Relaxed surfaces of Ca3Se2As2Sn2 (R-3m)

Miller indices refer to the conventional cell with roughly a = 4.1 Å, c = 95.6 Å. A slab's termination, or an adsorbate's site, needn't be the most stable one. Unless it was free, the lattice is the bulk crystal's, which may come from another functional.

A (21-37) slab (32 As, 48 Ca, 32 Se and 32 Sn atoms), relaxed in r2SCAN+rVV10 with the first 79 atoms held:
144
Lattice="10.925 0 0 -5.4625 32.3307 0 0 0 29.3274" pbc="T T F"
Sn 3.121 22.955 11.767
As 5.462 27.092 11.814
Se -3.121 30.663 11.917
Se 4.682 1.799 12.03
Ca 0.78 16.231 11.973
As 7.023 5.371 12.132
Sn -1.561 9.508 12.18
Se 3.121 17.987 12.254
Sn -3.121 25.722 12.401
As 0.78 10.984 12.488
Ca 5.462 19.738 12.535
Ca -0.78 29.002 12.532
Ca 7.023 0.132 12.646
Ca 9.364 3.593 12.759
Ca 3.121 12.856 12.757
As -3.121 21.61 12.804
Sn 0.78 6.872 12.891
Se 5.462 14.607 13.038
Sn -0.78 23.086 13.112
As 1.561 27.224 13.159
Ca 7.804 16.363 13.319
Se 3.902 30.795 13.262
Se 0.78 1.931 13.375
As 3.121 5.502 13.478
Sn 5.462 9.64 13.525
Se -0.78 18.119 13.599
Sn 3.902 25.854 13.746
As 7.804 11.116 13.833
Ca 1.561 19.87 13.88
Ca -4.682 29.134 13.878
Ca 3.121 0.264 13.991
Ca 5.462 3.724 14.105
Ca -0.78 12.988 14.102
As 3.902 21.742 14.149
Sn 7.804 7.004 14.236
Se 1.561 14.739 14.383
Sn 6.243 23.218 14.457
As -2.341 27.356 14.505
Se 0 30.927 14.607
Se 7.804 2.063 14.72
Ca 3.902 16.495 14.664
As -0.78 5.634 14.823
Sn 1.561 9.772 14.87
Se 6.243 18.251 14.944
Sn 0 25.986 15.092
As 3.902 11.248 15.178
Ca -2.341 20.002 15.225
Ca 2.341 29.265 15.223
Ca 10.145 0.396 15.336
Ca 1.561 3.856 15.45
Ca 6.243 13.12 15.447
As 0 21.874 15.495
Sn 3.902 7.136 15.581
Se -2.341 14.871 15.728
Sn 2.341 23.35 15.803
As 4.682 27.487 15.85
Ca 0 16.627 16.009
Se -3.902 31.059 15.952
Se 3.902 2.195 16.065
As 6.243 5.766 16.168
Sn 8.584 9.904 16.215
Se 2.341 18.383 16.289
Sn -3.902 26.118 16.437
As 0 11.38 16.523
Ca 4.682 20.134 16.571
Ca -1.561 29.397 16.568
Ca 6.243 0.527 16.681
Ca 8.584 3.988 16.795
Ca 2.341 13.252 16.792
As 7.023 22.006 16.84
Sn 0 7.268 16.926
Se 4.682 15.003 17.073
Sn -1.561 23.482 17.148
As 0.78 27.619 17.195
Se 3.121 31.191 17.298
Se 0 2.327 17.41
Ca 7.023 16.759 17.354
As 2.341 5.898 17.513
Sn 4.682 10.035 17.56
Sn 5.715 6.667 7.69
As 7.875 5.153 8.117
Ca 10.16 3.255 8.898
Sn 1.719 6.964 9.059
Se 1.569 1.553 9.301
As 3.947 5.492 9.48
Sn 6.641 9.098 9.65
As 8.678 10.738 9.829
Ca 6.298 3.544 10.07
Ca -1.602 32.13 10.144
Sn 8.471 6.625 10.24
Ca 0.046 12.697 10.22
Se 2.349 14.411 10.342
Se 8.574 1.745 10.637
Se 0.752 30.484 10.575
As 0.071 5.485 10.693
Ca 4.644 16.208 10.796
Se 7.011 17.927 10.906
As 4.737 10.667 11.046
Sn 2.504 9.14 11.249
Ca 0.058 0.12 11.316
Ca 2.387 3.49 11.31
Ca -1.668 19.761 11.38
Ca 3.012 28.787 11.387
Ca 7.105 12.611 11.485
As 0.813 21.625 11.512
Se -1.567 14.468 11.667
Sn 4.699 6.77 11.752
Se -1.594 18.535 17.716
Sn 3.054 26.213 17.668
As 7.058 11.431 17.804
Ca 4.792 4.204 17.943
Ca 2.283 0.557 18.003
Ca 0.726 20.254 18.042
Ca 5.428 29.549 18.025
Ca -1.629 13.417 18.122
As 2.991 22.266 18.346
Se 0.801 15.111 18.412
As -3.175 27.72 18.576
Ca 3.058 16.965 18.651
Sn 5.483 23.394 18.664
Se -0.768 31.286 18.678
Se 7.053 2.514 18.751
Se 5.432 18.664 18.982
Sn 0.796 11.056 19.142
Sn -0.748 26.464 19.108
Ca 9.403 0.876 19.191
As 3.277 11.645 19.216
Ca -3.218 20.482 19.219
Ca 1.492 29.495 19.23
Ca 5.671 13.383 19.264
As -0.865 22.425 19.589
Sn 1.317 24.034 19.608
Se 7.825 15.226 19.786
Ca -0.724 16.874 19.901
As 3.901 27.524 19.917
Sn 6.206 26.049 20.033
Se -4.695 31.495 20.039
Se 1.525 18.684 20.393
Ca 3.823 20.395 20.499
Ca -2.344 29.822 20.455
As 6.127 22.218 20.963
As -0.042 27.939 21.218
Sn -2.662 23.759 21.331
Sn 2.082 26.385 21.67

A (2 1 -3 13) slab (32 As, 48 Ca, 32 Se and 32 Sn atoms), relaxed in r2SCAN+rVV10 with the first 91 atoms held:
144
Lattice="10.925 0 0 -2.3411 32.7053 0 0 0 30.2686" pbc="T T F"
Sn 7.023 22.673 11.716
Ca 5.462 32.221 11.81
Sn 6.243 9.064 11.904
Ca 3.121 28.763 11.981
As 8.584 10.561 12.089
As 3.902 4.937 12.197
Ca 0 12.448 12.203
Se 2.341 14.216 12.34
Se 1.561 1.369 12.388
Ca 4.682 15.99 12.475
Se 7.023 17.763 12.61
Se 7.804 30.61 12.561
Ca 9.364 19.531 12.746
Sn 8.584 6.496 12.829
As 5.462 27.042 12.753
As 0.78 21.419 12.86
Ca 6.243 3.216 12.968
Sn 3.121 22.915 13.046
Ca 1.561 32.463 13.14
Sn 2.341 9.306 13.233
Ca -0.78 29.005 13.311
As 4.682 10.803 13.419
As 0 5.179 13.527
Ca 7.023 12.69 13.533
Sn 7.804 25.725 13.45
Se 8.584 1.611 13.718
Se 9.364 14.458 13.669
Ca 0.78 16.232 13.805
Se 3.121 18.005 13.94
Se 3.902 30.852 13.891
Ca 5.462 19.773 14.076
As 1.561 27.284 14.082
Sn 4.682 6.738 14.159
As 7.804 21.661 14.19
Ca 2.341 3.458 14.298
Sn -0.78 23.157 14.376
Ca 0 0 14.469
Sn 9.364 9.548 14.563
Ca 6.243 29.247 14.641
As 0.78 11.045 14.749
Sn 3.902 25.967 14.78
As 7.023 5.421 14.856
Ca 3.121 12.932 14.863
Se 4.682 1.853 15.048
Se 5.462 14.7 14.999
Ca 7.804 16.474 15.134
Se 0 31.094 15.221
Se -0.78 18.247 15.269
Ca 1.561 20.015 15.406
As 8.584 27.526 15.412
Sn 0.78 6.98 15.489
As 3.902 21.903 15.52
Ca 9.364 3.7 15.628
Sn 6.243 23.399 15.705
Ca 7.023 0.242 15.799
Sn 5.462 9.79 15.893
Ca 2.341 29.489 15.971
As 7.804 11.287 16.078
Sn 0 26.21 16.11
As 3.121 5.663 16.186
Ca -0.78 13.174 16.193
Se 1.561 14.943 16.329
Se 0.78 2.095 16.378
Ca 3.902 16.716 16.464
Se 6.243 18.489 16.599
Se 7.023 31.336 16.55
Ca 8.584 20.257 16.735
As 4.682 27.769 16.742
Sn 7.804 7.222 16.818
As 0 22.145 16.85
Ca 5.462 3.942 16.957
Sn 2.341 23.641 17.035
Ca 3.121 0.484 17.129
Sn 1.561 10.032 17.223
Ca -1.561 29.731 17.301
As 3.902 11.529 17.408
Sn 7.023 26.452 17.439
As 10.145 5.905 17.516
Ca 6.243 13.417 17.523
Se 7.804 2.337 17.707
Se 8.584 15.185 17.659
Ca 0 16.958 17.794
Se 2.341 18.731 17.929
Se 3.121 31.578 17.88
Ca 4.682 20.499 18.065
As 0.78 28.011 18.072
As 7.023 22.387 18.179
Ca 1.561 4.185 18.287
Sn -1.561 23.883 18.365
Ca 10.145 0.726 18.459
Sn 8.584 10.274 18.552
Sn 2.913 5.813 8.036
As 4.701 3.894 8.212
Sn 9.58 6.259 9.048
Ca 7.044 2.426 9.161
As 0.824 4.727 9.554
Se 9.37 0.796 9.708
Sn 5.361 5.875 10.026
Ca 3.17 2.812 10.383
As 7.858 4.869 10.697
Ca -1.603 31.908 10.665
As 1.591 10.353 10.806
Sn -0.5 8.794 10.951
Ca 3.94 12.331 11.036
Se 6.249 14.044 10.986
Se 5.47 1.126 11.074
Se 0.766 30.315 11.215
Ca 8.532 15.881 11.301
Se -0.016 17.587 11.266
Ca 10.157 2.94 11.53
Ca 2.229 19.458 11.593
As 4.739 21.331 11.563
Sn 1.561 6.33 11.665
Sn 3.104 26.649 18.572
As 0.034 11.698 18.695
Ca 5.434 29.976 18.731
Ca 2.317 13.708 18.816
Se 4.721 15.413 18.985
Se 3.912 2.632 19.051
Ca 6.976 17.281 19.074
Se 9.367 18.999 19.283
Ca 0.705 20.845 19.311
Sn 5.313 24.319 19.265
Se -0.762 31.771 19.256
Sn 5.37 10.368 19.52
As 7.733 28.03 19.509
Ca 6.294 1.015 19.599
As 3.073 22.826 19.587
As 7.153 12.146 20.022
Ca 9.581 13.782 19.966
Ca 1.507 30.003 19.971
Sn -0.672 26.927 20.063
Se 0.84 15.638 20.335
Ca 3.202 17.323 20.286
Se 5.447 19.191 20.608
Ca 7.767 20.888 20.588
Se 6.266 32.1 20.558
As 3.863 28.129 20.718
As -0.854 22.859 20.807
Sn 1.177 24.516 20.839
Ca 8.574 30.408 21.107
Sn 6.086 26.686 21.262
As -0.072 28.578 22.052
Sn 2.092 27.107 22.597

A (1 2 -3 11) slab (32 As, 48 Ca, 32 Se and 32 Sn atoms), relaxed in r2SCAN+rVV10 with the first 87 atoms held:
144
Lattice="10.925 0 0 -3.9018 32.556 0 0 0 29.9766" pbc="T T F"
Ca 0 17.376 11.726
Sn 6.243 23.412 11.744
As 0.78 2.939 11.782
Ca 3.121 1.061 11.949
Se 1.561 31.855 12.133
As 9.364 8.495 12.182
Se 7.023 12.074 12.277
Ca 3.902 30.087 12.317
Se 4.682 15.543 12.356
As 2.341 19.123 12.451
Se 6.243 28.319 12.5
Ca -2.341 26.557 12.685
Sn 5.462 4.206 12.889
Sn 3.121 6.936 12.853
Ca 0.78 10.242 12.907
As 0 24.679 12.851
Ca -1.561 13.706 12.985
As 7.804 2.733 13.118
Ca 7.023 17.17 13.062
Sn 4.682 20.476 13.116
Sn 2.341 23.206 13.08
Ca 10.145 0.856 13.285
As 5.462 8.29 13.518
Se -2.341 31.649 13.469
Se 3.121 11.869 13.613
Se 0.78 15.338 13.692
Ca 0 29.881 13.652
As -1.561 18.917 13.787
Se 2.341 28.113 13.836
Ca 4.682 26.351 14.02
Sn 1.561 4 14.225
Sn -0.78 6.73 14.189
Ca 7.804 10.036 14.243
As 7.023 24.473 14.187
Ca 5.462 13.5 14.32
Ca 3.121 16.964 14.398
Sn -1.561 23 14.416
As 3.902 2.528 14.454
Sn 0.78 20.271 14.451
Ca 6.243 0.65 14.62
Se 4.682 31.444 14.805
As 1.561 8.084 14.854
Se -0.78 11.663 14.949
Se 7.804 15.132 15.028
Ca 7.023 29.675 14.988
As 5.462 18.711 15.123
Se -1.561 27.907 15.172
Ca 0.78 26.145 15.356
Sn 6.243 6.524 15.525
As 3.121 24.267 15.523
Sn 8.584 3.795 15.561
Ca 3.902 9.831 15.579
Ca 1.561 13.295 15.656
Ca -0.78 16.758 15.734
As 0 2.322 15.79
Sn 7.804 20.065 15.787
Sn 5.462 22.795 15.752
Ca 2.341 0.444 15.956
Se 0.78 31.238 16.141
As 8.584 7.878 16.19
Se 6.243 11.457 16.285
Ca 3.121 29.47 16.324
Se 3.902 14.926 16.363
As 1.561 18.505 16.459
Se 5.462 27.701 16.508
Ca 7.804 25.939 16.692
Sn 4.682 3.589 16.896
Sn 2.341 6.319 16.861
Ca 0 9.625 16.914
As -0.78 24.061 16.859
Ca 8.584 13.089 16.992
As 7.023 2.116 17.125
Ca 6.243 16.553 17.07
Sn 3.902 19.859 17.123
Sn 1.561 22.589 17.088
Ca 9.364 0.238 17.292
As 4.682 7.672 17.525
Se -3.121 31.032 17.477
Se 2.341 11.251 17.621
Se 0 14.72 17.699
Ca -0.78 29.264 17.66
As 8.584 18.3 17.795
Se 1.561 27.496 17.844
Ca 3.902 25.734 18.028
Sn 0.78 3.383 18.232
As 6.243 23.856 18.195
Ca 7.023 9.419 18.25
Sn 8.086 7.844 7.707
As -0.652 9.175 8.219
Sn 4.062 7.549 8.827
As 8.579 3.437 9.114
Ca 1.62 10.897 9.088
Ca 0.006 1.391 9.418
Sn 6.365 4.896 9.377
Se -1.573 32.247 9.43
As 6.325 8.895 9.538
Se 3.925 12.581 9.559
Se 3.055 28.705 9.807
Ca 0.691 30.4 9.817
Sn 0.012 7.371 10.176
As 7.669 25.271 10.204
Ca 5.244 26.876 10.218
Ca 8.702 10.556 10.286
As 4.669 3.101 10.443
Ca 6.211 14.198 10.496
Sn 2.529 4.728 10.586
Ca 7.104 1.378 10.698
As 2.437 8.63 10.791
Sn -1.578 23.422 10.809
Se 5.453 32.09 10.768
Se 0.027 12.281 10.937
Se 8.573 15.812 11.009
Ca -3.075 30.378 11.029
Se -0.818 28.515 11.169
Ca 1.579 26.824 11.382
Sn 9.337 4.425 11.527
Sn 7.049 7.189 11.55
Ca 4.709 10.526 11.471
As 3.877 24.796 11.536
Ca 2.416 13.817 11.685
Sn -2.477 22.249 18.11
Ca 4.613 12.988 18.292
Sn -0.015 19.741 18.32
As 3.087 2.055 18.44
Ca 5.556 0.193 18.453
Ca 2.31 16.3 18.511
Ca 6.291 29.189 18.835
Se 3.917 30.9 18.822
Se 9.379 10.984 18.969
Se 7.02 14.511 19.033
As 4.641 18.119 19.182
Ca -0.031 25.665 19.201
Se -2.356 27.364 19.2
Sn 4.283 22.152 19.369
Ca 0.815 12.596 19.483
As 2.244 23.763 19.49
Ca -1.617 16.255 19.665
Sn 7.021 19.388 19.82
Se 3.097 14.227 20.412
As 0.775 18.103 20.42
Ca 5.442 15.863 20.903
Sn 3.148 19.329 21.054
As 7.757 17.552 21.744
Sn -1.233 19.307 21.863
